Relaxed surfaces of Rb2Ni9Ga3In8 (R-3m)

Miller indices refer to the conventional cell with roughly a = 5.1 Å, c = 59.0 Å. A slab's termination, or an adsorbate's site, needn't be the most stable one. Unless it was free, the lattice is the bulk crystal's, which may come from another functional.

A (0001) slab (3 Ga, 8 In, 9 Ni and 2 Rb atoms), relaxed in r2SCAN+rVV10:
22
Lattice="5.0325 0 0 -2.5162 4.3583 0 0 0 33.4642" pbc="T T F"
Rb 0 0 7.764
In 2.516 1.453 10.141
In 0 2.906 10.141
Ga 0 0 12.343
Ni 2.516 0.001 12.37
Ni 1.259 2.179 12.37
Ni 3.774 2.179 12.37
In 2.516 1.453 14.544
In 0 2.906 14.544
Ga 0 0 16.732
Ni 2.516 0 16.732
Ni -1.258 2.179 16.732
Ni 1.258 2.179 16.732
In 2.516 1.453 18.92
In 0 2.906 18.92
Ga 0 0 21.121
Ni -1.258 2.179 21.094
Ni 1.258 2.179 21.094
Ni 0 4.358 21.094
In 2.516 1.453 23.323
In 0 2.906 23.323
Rb 0 0 25.7

A (01-12) slab (9 Ga, 24 In, 27 Ni and 6 Rb atoms), relaxed in r2SCAN+rVV10 with the first 22 atoms held:
66
Lattice="5.0325 0 0 0 19.9167 0 0 0 28.359" pbc="T T F"
Ni 0 19.281 12.262
Ga 2.516 19.281 12.262
In 0 12.55 12.738
Ni 0 3.68 12.898
Ga 2.516 3.702 12.901
In 0 16.904 13.38
Rb 2.516 8.052 13.543
Ni 1.258 14.647 13.781
Ni 3.774 14.647 13.781
In 0 1.318 14.018
In 2.516 12.34 14.175
Ni 1.258 18.963 14.417
Ni 3.774 18.963 14.417
In 0 5.669 14.66
In 2.516 16.692 14.817
Ni 1.258 3.362 15.054
Ni 3.774 3.362 15.054
Rb 0 9.957 15.292
In 2.516 1.105 15.455
Ga 0 14.307 15.934
Ni 2.516 14.329 15.937
In 2.516 5.459 16.097
Rb 0 7.385 7.529
Ga 0 19.838 8.143
Ni 2.516 19.818 8.084
In 2.516 13.436 8.447
Ni 2.516 4.431 8.685
Ga 0 4.25 8.792
In 2.516 17.43 8.836
In 2.516 2.043 9.413
Ni 1.308 15.317 9.681
Ni 3.725 15.317 9.681
In 0 12.989 9.788
In 2.516 6.437 10.173
Ni 1.299 19.617 10.152
Ni 3.734 19.617 10.152
In 0 17.386 10.461
Rb 2.516 10.342 10.585
Ni 1.285 3.998 10.807
Ni 3.748 3.998 10.807
In 0 1.748 11.119
Ni 0 14.989 11.643
In 0 6.15 11.722
Ga 2.516 14.924 11.734
Ga 0 18.629 16.468
Ni 2.516 18.628 16.559
Ga 0 3.06 17.106
In 2.516 11.878 17.142
Ni 2.516 3.006 17.2
In 2.516 16.256 17.741
Ni 1.229 14.027 18.033
Ni 3.804 14.027 18.033
Rb 0 7.674 18.292
In 2.516 0.59 18.387
Ni 1.179 18.306 18.554
Ni 3.853 18.306 18.554
In 0 11.631 18.719
In 2.516 4.977 19.05
Ni 1.204 2.647 19.167
Ni 3.828 2.647 19.167
In 0 16.139 19.383
In 0 0.405 19.744
Ni 0 13.734 20.131
Ga 2.516 13.887 20.054
In 0 4.543 20.38
Rb 2.516 10.755 21.338

A (10-14) slab (9 Ga, 24 In, 27 Ni and 6 Rb atoms), relaxed in r2SCAN+rVV10 with the first 26 atoms held:
66
Lattice="5.0325 0 0 0 20.5427 0 0 0 29.3807" pbc="T T F"
In 2.516 4.263 12.13
Ga 0 18.077 12.6
Ni 2.516 18.077 12.6
In 2.516 11.348 13.07
In 2.516 0.045 13.375
Ni 1.258 2.335 13.456
Ni 3.774 2.335 13.456
In 0 4.677 13.523
Ga 0 13.871 13.841
Ni 2.516 13.893 13.834
Rb 2.516 7.191 14.296
In 2.516 16.389 14.613
Ni 1.258 18.693 14.69
Ni 3.774 18.693 14.69
In 0 0.455 14.768
Rb 0 9.654 15.084
Ni 0 2.952 15.546
Ga 2.516 2.973 15.54
In 2.516 12.168 15.858
Ni 1.258 14.509 15.924
Ni 3.774 14.509 15.924
In 0 16.8 16.006
In 0 5.496 16.311
Ni 0 19.31 16.78
Ga 2.516 19.31 16.78
In 0 12.581 17.25
In 0 2.92 8.12
Rb 2.516 9.898 8.443
Ni 0 16.989 8.538
Ga 2.516 16.97 8.599
In 0 19.466 8.954
In 2.516 3.497 9.306
Ni 1.217 1.134 9.484
Ni 3.815 1.134 9.484
Ni 0 12.578 9.763
Ga 2.516 12.827 9.86
In 0 15.046 10.148
Rb 0 6.339 10.184
In 2.516 19.719 10.547
Ni 1.218 17.462 10.557
Ni 3.815 17.462 10.557
Ni 2.516 1.704 11.391
In 0 10.715 11.437
Ga 0 1.777 11.467
Ni 1.224 13.289 11.809
Ni 3.808 13.289 11.809
In 2.516 15.563 11.804
In 0 1.283 17.603
Ni 1.291 3.549 17.572
Ni 3.742 3.549 17.572
Ga 2.516 15.091 17.915
In 2.516 6.058 17.967
Ni 0 15.153 17.998
Ni 1.324 19.916 18.753
Ni 3.709 19.916 18.753
In 0 17.697 18.851
In 2.516 1.635 19.225
Rb 2.516 10.551 19.232
Ga 0 3.893 19.548
Ni 2.516 4.12 19.613
Ni 1.307 15.752 19.904
Ni 3.726 15.752 19.904
In 0 13.396 20.076
In 2.516 18.051 20.177
Rb 0 6.898 20.822
In 2.516 13.966 21.272

A (01-15) slab (9 Ga, 24 In, 27 Ni and 6 Rb atoms), relaxed in r2SCAN+rVV10 with the first 24 atoms held:
66
Lattice="5.0325 0 0 2.5162 20.9999 0 0 0 30.0001" pbc="T T F"
Ga 2.516 14.97 12.955
Ni 5.032 14.97 12.955
In 2.516 7.784 13.403
Ni 1.258 10.123 13.491
Ni 3.774 10.123 13.491
In 5.032 12.414 13.562
In 2.516 0.655 13.872
Rb 5.032 5.222 14.007
Ga 2.516 19.084 14.472
Ni 5.032 19.063 14.464
In 2.516 11.911 14.925
Ni 3.774 14.216 15
Ni 6.291 14.216 15
In 5.032 16.521 15.076
Ga 5.032 9.348 15.528
Ni 2.516 9.369 15.536
Rb 5.032 2.21 15.993
In 2.516 6.777 16.128
In 2.516 16.018 16.439
Ni 3.774 18.309 16.509
Ni 6.291 18.309 16.509
In 5.032 20.648 16.597
Ni 2.516 13.462 17.045
Ga 5.032 13.462 17.045
In 2.516 10.095 7.996
Ni 2.516 16.357 8.965
Ga 5.032 16.367 9.035
In 5.032 9.377 9.171
In 2.516 13.875 9.216
Ni 3.724 11.644 9.622
Ni 6.341 11.644 9.622
Rb 2.516 6.74 9.66
Rb 2.516 2.549 9.93
Ga 5.032 20.349 10.541
Ni 2.516 20.64 10.498
In 2.516 18.159 10.716
In 5.032 13.495 10.808
Ni 3.733 15.733 10.955
Ni 6.332 15.733 10.955
Ga 2.516 10.827 11.548
Ni 5.032 10.912 11.468
In 5.032 8.316 11.945
In 5.032 17.529 12.332
In 5.032 1.297 12.394
Ni 3.746 19.791 12.48
Ni 6.319 19.791 12.48
Ni 1.229 8.646 17.521
Ni 3.804 8.646 17.521
In 5.032 6.177 17.647
In 2.516 10.895 17.693
In 2.516 20.103 18.055
Ni 2.516 17.5 18.545
Ga 5.032 17.575 18.455
Ni 3.84 12.707 18.967
Ni 6.225 12.707 18.967
In 2.516 14.904 19.211
In 5.032 10.43 19.302
Ni 5.032 7.928 19.506
Ga 2.516 8.178 19.481
Rb 2.516 4.962 20.096
Rb 2.516 0.68 20.342
Ni 3.832 16.742 20.391
Ni 6.233 16.742 20.391
In 5.032 14.436 20.525
In 2.516 19.013 20.825
In 5.032 18.314 21.998

A (01-15) slab (15 Ga, 40 In, 45 Ni and 10 Rb atoms), relaxed in r2SCAN+rVV10 with the first 24 atoms held:
110
Lattice="5.0325 0 0 2.5162 20.9999 0 0 0 38.1786" pbc="T T F"
Ni 2.516 13.462 17.045
Ga 5.032 13.462 17.045
In 5.032 6.277 17.492
Ni 1.258 8.615 17.58
Ni 3.774 8.615 17.58
In 2.516 10.907 17.651
In 2.516 20.148 17.961
Rb 2.516 3.715 18.096
Ni 2.516 17.556 18.554
Ga 5.032 17.576 18.561
In 5.032 10.404 19.014
Ni 3.774 12.709 19.089
Ni 6.291 12.709 19.089
In 2.516 15.013 19.165
Ga 2.516 7.841 19.617
Ni 5.032 7.862 19.625
Rb 2.516 0.702 20.082
In 5.032 5.27 20.218
In 5.032 14.511 20.528
Ni 3.774 16.802 20.598
Ni 6.291 16.802 20.598
In 2.516 19.141 20.686
Ga 2.516 11.955 21.134
Ni 5.032 11.955 21.134
In 2.516 10.117 8.032
Ni 2.516 16.375 9.006
Ga 5.032 16.383 9.084
In 5.032 9.415 9.17
In 2.516 13.896 9.276
Rb 2.516 2.384 9.465
Rb 2.516 6.739 9.614
Ni 3.719 11.665 9.666
Ni 6.346 11.665 9.666
Ni 2.516 20.616 10.473
Ga 5.033 20.336 10.577
In 5.032 13.514 10.849
In 2.516 18.155 10.78
Ni 3.732 15.75 11.003
Ni 6.333 15.75 11.003
Ni 5.032 10.932 11.502
Ga 2.516 10.843 11.602
In 5.032 8.339 11.929
In 5.032 1.368 12.239
In 5.032 17.555 12.368
Ni 3.735 19.816 12.516
Ni 6.33 19.815 12.516
Ga 2.516 14.98 13.027
Ni 5.032 15.003 12.993
In 2.516 7.812 13.353
Rb 5.032 5.033 13.52
Ni 1.234 10.123 13.533
Ni 3.798 10.123 13.533
In 5.032 12.439 13.596
In 2.516 0.758 13.756
Ga 2.516 19.102 14.545
Ni 5.032 19.093 14.485
In 2.516 11.913 14.94
Ni 3.776 14.229 15.02
Ni 6.289 14.23 15.02
In 5.032 16.545 15.105
Ni 2.516 9.359 15.543
Ga 5.032 9.318 15.556
Rb 5.032 2.275 15.869
In 2.516 6.762 16.069
In 2.516 16.034 16.447
Ni 3.782 18.331 16.529
Ni 6.283 18.331 16.529
In 5.032 20.708 16.553
In 2.516 4.704 21.636
Ni 1.266 7.081 21.654
Ni 3.767 7.081 21.654
In 5.033 9.378 21.728
In 5.032 18.651 22.122
Rb 5.033 2.15 22.348
Ga 2.516 16.096 22.633
Ni 5.033 16.054 22.647
In 2.516 8.864 23.074
Ni 3.765 11.189 23.136
Ni 6.3 11.189 23.136
In 5.033 13.504 23.239
Ga 5.033 6.326 23.646
Ni 2.516 6.322 23.704
In 2.516 3.674 24.468
In 2.516 12.971 24.587
Ni 3.752 15.279 24.666
Ni 6.313 15.28 24.666
Rb 2.516 20.383 24.696
In 5.033 17.593 24.84
Ga 5.033 10.439 25.065
Ni 2.516 10.405 25.168
Ni 1.215 5.616 25.685
Ni 3.818 5.616 25.685
In 2.516 7.851 25.84
In 5.032 3.096 26.002
In 2.517 17.053 26.271
Ga 5.033 14.535 26.599
Ni 2.517 14.452 26.703
Ni 1.177 9.687 27.048
Ni 3.856 9.687 27.048
In 2.516 11.861 27.34
In 5.033 7.426 27.447
Ga 2.516 5.183 27.642
Ni 5.033 4.944 27.719
Ni 3.835 13.686 28.54
Ni 6.231 13.686 28.54
In 5.033 11.383 28.643
Rb 5.033 18.642 28.6
Rb 2.516 2.093 28.701
In 2.517 15.942 29.02
In 5.033 15.242 30.165

A (10-11) slab (9 Ga, 24 In, 27 Ni and 6 Rb atoms), relaxed in r2SCAN+rVV10 with the first 26 atoms held:
66
Lattice="5.0325 0 0 -2.5162 19.7572 0 0 0 28.6185" pbc="T T F"
Ni 0 4.671 11.976
Ga 2.516 4.693 11.974
Ni 0 0.32 12.296
Ga 2.516 0.32 12.296
Ga 0 15.705 12.619
Ni 2.516 15.727 12.617
Rb 0 11.319 12.942
In 0 6.997 13.261
In 0 2.61 13.584
In 2.516 18.002 13.906
Ni 1.258 4.831 14.149
Ni 3.774 4.831 14.149
In 2.516 13.613 14.23
Ni 1.258 0.481 14.47
Ni 3.774 0.481 14.47
In 2.516 7.106 14.71
Ni -1.258 15.887 14.79
Ni 1.258 15.887 14.79
In 2.516 2.717 15.033
In 0 18.109 15.355
In 0 13.722 15.678
Rb 0 9.399 15.997
Ga 0 5.014 16.321
Ni 2.516 4.992 16.322
Ga 0 0.641 16.643
Ni 2.516 0.641 16.643
Rb 2.516 12.551 6.88
Ga 0 0.056 8.144
Ni 2.516 0.076 8.086
Ni 0 15.268 8.369
Ga 2.516 15.468 8.487
In 2.516 6.358 8.814
In 2.516 2.403 8.994
In 0 17.607 9.257
In 0 13.135 9.683
Ni 1.286 4.45 9.955
Ni 3.747 4.45 9.955
Ni 1.3 0.137 10.165
Ni 3.733 0.137 10.165
In 0 6.783 10.277
Rb 2.515 9.615 10.422
Ni -1.227 15.565 10.509
Ni 1.227 15.566 10.508
In 0 2.336 10.641
In 2.516 17.782 10.984
In 2.516 13.381 11.264
Ga 2.516 16.027 16.858
Ni 0 16.077 16.958
In 2.516 7.312 17.707
In 2.516 2.931 17.981
In 0 18.405 18.323
Ni 1.223 5.132 18.438
Ni 3.809 5.132 18.438
Rb 2.517 11.058 18.648
Ni 1.193 0.831 18.7
Ni 3.84 0.831 18.699
In 0 13.972 18.655
Ni -1.312 16.299 18.939
Ni 1.311 16.299 18.939
In 0 7.51 19.314
In 0 2.939 19.641
In 2.516 18.485 19.707
In 2.516 14.386 20.091
Ga 2.516 5.108 20.456
Ni 0 5.29 20.549
Rb 2.516 7.996 22.107

A (10-11) slab (15 Ga, 40 In, 45 Ni and 10 Rb atoms), relaxed in r2SCAN+rVV10 with the first 26 atoms held:
110
Lattice="5.0325 0 0 -2.5162 19.7572 0 0 0 37.3114" pbc="T T F"
Ga 0 5.014 16.321
Ni 2.516 4.992 16.322
Ga 0 0.641 16.643
Ni 2.516 0.641 16.643
Ni 0 16.047 16.964
Ga 2.516 16.025 16.965
Rb 2.516 11.64 17.289
In 2.516 7.317 17.607
In 2.516 2.93 17.931
In 0 18.322 18.253
Ni 1.258 5.152 18.495
Ni 3.774 5.152 18.495
In 0 13.933 18.576
Ni 1.258 0.801 18.816
Ni 3.774 0.801 18.816
In 0 7.426 19.056
Ni -1.258 16.208 19.137
Ni 1.258 16.208 19.137
In 0 3.037 19.38
In 2.516 18.429 19.702
In 2.516 14.042 20.025
Rb 2.516 9.72 20.344
Ni 0 5.312 20.668
Ga 2.516 5.334 20.667
Ni 0 0.961 20.989
Ga 2.516 0.961 20.989
Rb 2.516 12.979 6.435
Ni 2.516 0.059 8.123
Ga 0 0.031 8.187
Ni 0 15.288 8.37
Ga 2.516 15.482 8.54
In 2.516 6.307 8.856
In 2.516 2.377 9.061
In 0 17.597 9.312
Rb 2.515 9.849 9.606
In 0 13.097 9.55
Ni 1.303 4.422 10.04
Ni 3.729 4.422 10.04
Ni 1.301 0.106 10.207
Ni 3.731 0.106 10.207
In 0 6.775 10.191
Ni -1.215 15.539 10.541
Ni 1.215 15.539 10.541
In 0 2.306 10.672
In 2.516 17.749 11.018
In 2.516 13.349 11.219
Ni 0 4.639 12.001
Ga 2.516 4.699 12.114
Ni 0 0.281 12.323
Ga 2.516 0.292 12.364
Ni 2.516 15.693 12.638
Rb 0 11.005 12.704
Ga 0 15.656 12.69
In 0 7.035 13.101
In 0 2.592 13.6
In 2.516 17.97 13.93
Ni 1.236 4.846 14.169
Ni 3.797 4.846 14.169
In 2.516 13.547 14.157
Ni 1.255 0.469 14.484
Ni 3.777 0.469 14.484
In 2.516 7.114 14.636
Ni -1.265 15.851 14.812
Ni 1.265 15.851 14.812
In 2.516 2.72 15.035
In 0 18.092 15.356
In 0 13.676 15.643
Rb 0 9.386 15.925
Ga 0 16.317 21.288
Ni 2.516 16.346 21.317
Rb 0 11.969 21.722
In 0 7.679 21.997
In 0 3.269 22.274
In 2.516 18.628 22.592
Ni 1.266 5.505 22.826
Ni 3.767 5.505 22.826
In 2.516 14.238 23.006
Ni 1.268 1.128 23.126
Ni 3.764 1.128 23.126
In 2.516 7.805 23.493
Ni -1.234 16.504 23.469
Ni 1.233 16.504 23.469
In 2.516 3.387 23.704
In 0 18.758 24.029
In 0 14.325 24.551
Ga 0 5.68 24.952
Ni 2.516 5.654 25.006
Rb -0.001 10.325 24.966
Ga 0 1.315 25.187
Ni 2.516 1.318 25.294
Ga 2.516 16.672 25.531
Ni 0 16.726 25.65
In 2.516 7.973 26.46
In 2.516 3.595 26.642
In 0 19.07 26.973
Ni 1.212 5.786 27.107
Ni 3.82 5.786 27.107
Ni 1.176 1.492 27.3
Ni 3.857 1.492 27.3
In 0 14.612 27.457
Ni -1.309 16.968 27.619
Ni 1.309 16.968 27.619
In -0.001 8.173 28.142
Rb 2.517 11.499 28.073
In 0 3.577 28.29
In 2.516 19.158 28.344
In 2.516 15.067 28.78
Ga 2.516 5.731 29.106
Ni 0 5.903 29.24
Rb 2.513 8.284 31.164

A (11-23) slab (15 Ga, 40 In, 45 Ni and 10 Rb atoms), relaxed in r2SCAN+rVV10 with the first 42 atoms held:
110
Lattice="8.7165 0 0 -1.4528 19.8637 0 0 0 29.4854" pbc="T T F"
In 2.906 0.896 12.524
In 5.811 0.896 12.524
Ga 0 3.074 12.802
Ni 4.358 3.052 12.799
Ni 0.726 14.102 12.942
Ni 5.085 14.102 12.942
In 2.906 5.259 13.081
In 5.811 5.261 13.081
Rb 0 7.436 13.359
Ni 0.726 18.429 13.495
Ni 5.085 18.429 13.495
Rb 2.906 9.559 13.63
In 0 11.736 13.908
In 5.811 11.734 13.908
Ni 2.179 2.893 14.047
Ni 6.537 2.893 14.047
Ga 2.906 13.921 14.187
Ni 7.264 13.943 14.19
In 0 16.099 14.465
In 5.811 16.099 14.465
Ga 2.906 18.27 14.743
Ni 7.264 18.27 14.743
In 1.453 0.577 15.02
In 7.264 0.577 15.02
Ni 0 2.734 15.295
Ga 4.358 2.756 15.298
Ni 0.726 13.783 15.438
Ni 5.085 13.783 15.438
In 1.453 4.943 15.577
In 7.264 4.94 15.577
Rb 4.358 7.118 15.855
Ni 0.726 18.111 15.991
Ni 5.085 18.111 15.991
Rb 7.264 9.24 16.126
In 1.453 11.415 16.404
In 4.358 11.417 16.404
Ni 2.179 2.574 16.543
Ni 6.537 2.574 16.543
Ni 2.905 13.624 16.686
Ga 7.264 13.602 16.683
In 1.453 15.78 16.961
In 4.358 15.78 16.961
Rb 5.344 14.288 6.709
Ni 1.098 14.731 8.226
In 0.302 12.408 8.386
Ni 1.019 19.158 8.862
Rb -0.03 8.862 9.028
In 0.128 16.829 9.094
Ni 6.289 3.413 9.383
Ga 3.019 14.483 9.447
Ni 7.412 14.61 9.364
In 5.955 16.75 9.549
In 6.428 12.188 9.587
In 7.223 1.084 9.822
In 1.489 1.367 9.855
Ni -1.339 18.913 9.895
Ga 3.022 18.929 9.968
Ni -0.103 3.302 10.415
In 1.444 5.404 10.436
In 7.196 5.561 10.395
Rb 4.439 8.021 10.365
Ni 5.177 14.393 10.431
Ga 4.254 3.384 10.466
Ni 0.754 14.45 10.494
Ni 5.14 18.743 10.99
Ni 0.742 18.753 11.052
In 1.257 11.981 11.242
In 4.217 12.03 11.393
Ni 2.137 3.199 11.536
Ni 6.536 3.19 11.603
Ni 2.888 14.239 11.787
Ga 7.297 14.254 11.784
In 1.421 16.434 11.941
In 4.339 16.407 11.941
Ni 2.913 18.576 12.334
Ga 7.275 18.597 12.302
Ni 2.906 17.965 17.152
Ga 7.27 17.96 17.184
In 5.83 0.226 17.544
In 2.896 0.281 17.558
Ga -0.031 2.388 17.693
Ni 4.376 2.436 17.694
Ni 0.732 13.488 17.899
Ni 5.135 13.494 17.963
In 3.049 4.641 18.128
In 6.034 4.681 18.262
Ni 0.733 17.801 18.421
Ni 5.131 17.765 18.506
Ni 6.516 2.215 18.973
In 5.808 11.259 19.016
Ga 3.032 13.223 19.003
Ni 2.08 2.308 19.058
Rb 2.795 8.687 19.118
In 0.021 11.068 19.072
Ni 7.361 13.36 19.069
In 5.931 15.488 19.429
Ga 3.003 17.694 19.529
Ni 7.369 17.651 19.586
In 0.66 4.508 19.778
In 0.14 15.428 19.819
Ga 4.265 2.116 20.026
Ni 8.556 2.038 20.122
Ni 1.038 13.106 20.117
In 1.449 0.042 20.181
In 5.749 19.575 20.222
Rb 7.226 7.774 20.474
Ni 0.991 17.638 20.645
Ni 6.225 1.793 21.202
In 6.876 4.191 21.195
Rb 2.048 2.737 22.729

A (11-26) slab (15 Ga, 40 In, 45 Ni and 10 Rb atoms), relaxed in r2SCAN+rVV10 with the first 46 atoms held:
110
Lattice="8.7165 0 0 2.9055 20.3362 0 0 0 30.2493" pbc="T T F"
Ni 2.906 15.977 12.687
Ga 7.264 15.977 12.687
Ni 5.085 11.439 12.826
Ni 9.443 11.439 12.826
Rb 2.906 6.846 12.951
In 4.358 18.098 13.228
In 10.169 18.098 13.228
In 5.811 8.97 13.494
In 8.717 8.972 13.495
Ni 2.906 20.204 13.766
Ga 7.264 20.226 13.772
Ni 5.085 15.666 13.906
Ni 9.443 15.666 13.906
Ga 2.906 11.106 14.04
Ni 7.264 11.128 14.045
In 1.453 2.026 14.317
In 7.264 2.024 14.317
In 5.811 13.234 14.583
In 8.717 13.234 14.583
Rb 4.358 4.15 14.86
Ni 5.085 19.893 14.985
Ni 9.443 19.893 14.985
Ga 2.906 15.355 15.125
Ni 7.264 15.355 15.125
Ni 5.085 10.817 15.264
Ni 9.443 10.816 15.264
Rb 7.264 6.223 15.389
In 5.811 17.475 15.666
In 8.717 17.475 15.666
In 1.453 8.347 15.932
In 4.358 8.35 15.933
Ga 2.906 19.603 16.21
Ni 7.264 19.582 16.204
Ni 5.085 15.043 16.344
Ni 9.443 15.043 16.344
Ni 2.905 10.505 16.483
Ga 7.264 10.484 16.478
In 2.906 1.401 16.755
In 5.811 1.403 16.755
In 4.358 12.611 17.021
In 10.169 12.612 17.021
Rb 8.717 3.527 17.298
Ni 5.085 19.27 17.423
Ni 9.443 19.27 17.423
Ni 2.906 14.732 17.563
Ga 7.264 14.732 17.563
Rb 3.912 10.585 6.89
In 9.103 10.315 8.138
Ni 9.738 12.748 8.303
Rb 11.025 19.336 8.457
In 6.533 10.041 9.307
Ni 7.418 12.436 9.344
Ni 4.806 16.709 9.308
In 5.765 14.388 9.424
Ga 2.986 12.539 9.487
In 8.765 14.726 9.51
Ni 7.124 16.561 10.327
In 5.617 18.836 10.33
Ni 1.869 0.851 10.436
Ni 5.159 12.052 10.36
Ga 2.805 16.403 10.378
Ni 9.45 12.111 10.473
Rb 7.289 6.602 10.674
In 10.011 9.59 10.908
In 8.455 18.673 10.93
In 4.241 9.609 11.015
Ni 4.212 0.462 11.428
Ni 9.388 16.324 11.424
Ni 5.084 16.288 11.512
Ga 8.608 0.68 11.572
Ni 2.888 11.745 11.707
Ga 7.286 11.773 11.703
In 5.745 2.533 11.794
In 2.795 2.781 11.752
In 4.391 13.859 12.102
In 10.145 13.908 12.13
Ni 6.478 0.175 12.506
Ni 2.173 0.16 12.589
Ni 9.434 10.221 17.639
Ni 5.125 10.191 17.729
In 4.396 16.823 18.122
In 10.18 16.837 18.128
In 8.819 7.667 18.503
In 5.856 7.854 18.495
Ni 2.925 18.964 18.548
Ga 7.245 18.979 18.565
Ga 2.983 9.85 18.744
Ni 5.092 14.421 18.734
Ni 7.377 9.947 18.825
Ni 9.397 14.413 18.827
In 7.374 0.774 19.205
In 1.567 0.806 19.309
In 5.779 11.801 19.631
Rb 4.367 3.575 19.688
In 8.741 12.086 19.697
Ni 9.646 9.709 19.81
Ga 2.809 14.134 19.847
Ni 5.071 18.619 19.79
Ni 7.149 14.119 19.909
Ni 9.386 18.606 19.868
In 8.586 16.215 20.52
Ga 2.805 18.299 20.817
Ni 4.832 13.75 20.868
In 5.657 16.113 20.944
Ni 7.118 18.305 20.904
In 5.381 0.22 21.15
In 2.714 0.193 21.962
Ni 4.754 18.18 22.013
Rb 2.885 11.285 22.096
Rb 8.136 0.333 23.344

A (10-17) slab (9 Ga, 24 In, 27 Ni and 6 Rb atoms), relaxed in r2SCAN+rVV10 with the first 34 atoms held:
66
Lattice="5.0325 0 0 -2.5162 22.1732 0 0 0 30.979" pbc="T T F"
In 2.516 21.366 13.113
In 0 11.567 13.266
Rb 2.516 1.808 13.398
Ni -1.258 19.054 13.489
Ni 1.258 19.054 13.489
Ni 1.258 9.302 13.617
Ni 3.774 9.302 13.617
Ni 0 14.178 13.553
Ga 2.516 14.178 13.553
Rb 0 4.375 13.708
In 0 16.789 13.84
In 2.516 6.99 13.993
In 2.516 17.455 15.131
In 0 7.658 15.283
Ga 0 20.073 15.415
Ni 2.516 20.053 15.425
Ni -1.258 15.177 15.489
Ni 1.258 15.177 15.489
Ni 0 10.301 15.554
Ga 2.516 10.281 15.564
In 0 0.523 15.696
In 0 12.899 15.848
In 2.516 1.192 16.986
In 2.516 13.565 17.139
Rb 0 3.806 17.271
Ga 0 16.177 17.426
Ni 2.516 16.177 17.426
Ni -1.258 21.053 17.362
Ni 1.258 21.053 17.362
Ni -1.258 11.301 17.49
Ni 1.258 11.301 17.49
Rb 2.516 6.374 17.581
In 2.516 18.788 17.713
In 0 8.988 17.866
In 2.516 18.451 8.062
In 0 19.29 9.121
Rb 2.516 22.047 9.237
In 2.516 14.806 9.711
Ga 0 12.3 9.845
Ni 2.516 12.304 9.781
Ni -1.306 17.073 9.834
Ni 1.306 17.073 9.834
In 0 15.376 11.239
Ni 0 18.027 11.58
Ga 2.516 18.117 11.644
In 2.516 10.709 11.725
Ni -1.3 13.17 11.669
Ni 1.3 13.17 11.669
In 0 20.669 11.727
Ni 2.516 8.2 11.801
Ga 0 8.231 11.874
Ga 2.516 22.055 19.131
Ni -1.19 17.178 19.236
Ni 1.19 17.178 19.236
In 0 19.498 19.229
Ni 0 22.045 19.174
In 2.516 9.699 19.251
Ga 0 12.268 19.332
Ni 2.516 12.35 19.408
In 2.516 15.022 19.752
In 0 15.641 20.994
Ni -1.204 13.333 21.148
Ni 1.204 13.333 21.148
Rb 0 8.348 21.746
In 2.516 11.117 21.852
In 0 11.946 22.915
